Relaxed point defects in AsSr3I4Rb (P21/m)

Each is one defect in a periodic cell, named by the atoms that it adds and removes. Nearby atoms may have rearranged, and its site needn't be the most stable one. Unless it was free, the lattice is the bulk crystal's, which may come from another functional.

Te in place of one I atom (As6I23Rb6Sr18Te, atomic moments summing to 0.5 μB), relaxed in r2SCAN:
54
Lattice="-3.4098 0 12.2044 13.91 0 -0.1315 0 14.0731 0" pbc="T T T"
Sr 9.133 3.5 0.344
Sr 9.13 8.191 0.345
Sr 9.121 12.895 0.341
As 1.904 1.169 0.564
As 1.934 5.89 0.56
As 1.947 10.572 0.566
Sr 12.818 1.138 1.248
Sr 12.86 5.843 1.241
Sr 12.842 10.542 1.245
I 5.927 8.171 1.526
I 5.911 12.973 1.517
I 5.946 3.527 1.586
Sr 2.651 3.536 2.612
Sr 2.666 8.195 2.615
I 9.653 10.55 2.643
Sr 2.65 12.906 2.632
I 9.654 1.166 2.657
I 9.673 5.85 2.65
I -0.531 3.503 3.945
I -0.53 8.193 3.967
I -0.54 12.91 3.969
I 3.559 1.183 4.717
I 3.579 5.864 4.729
I 3.583 10.557 4.726
Rb 9.939 3.515 5.483
Rb 9.871 8.212 5.453
Rb 9.874 12.889 5.457
Rb 0.619 10.559 6.617
Rb 0.659 1.251 6.726
Rb 0.668 5.806 6.718
I 6.974 3.506 7.365
I 6.93 8.212 7.362
I 6.926 12.877 7.354
I 10.998 1.122 8.118
I 11 5.925 8.109
I 11.027 10.55 8.117
Te 0.776 3.535 9.44
I 0.833 8.275 9.44
I 0.817 12.861 9.449
Sr 7.87 1.145 9.483
Sr 7.879 5.871 9.475
Sr 7.857 10.549 9.49
I 4.614 1.162 10.516
I 4.628 5.849 10.521
I 4.573 10.543 10.523
Sr -2.245 3.555 10.75
Sr -2.332 8.222 10.844
Sr -2.362 12.899 10.837
As 8.591 3.498 11.53
As 8.565 8.2 11.54
As 8.547 12.875 11.542
Sr 1.36 1.295 11.609
Sr 1.366 5.784 11.616
Sr 1.386 10.566 11.759
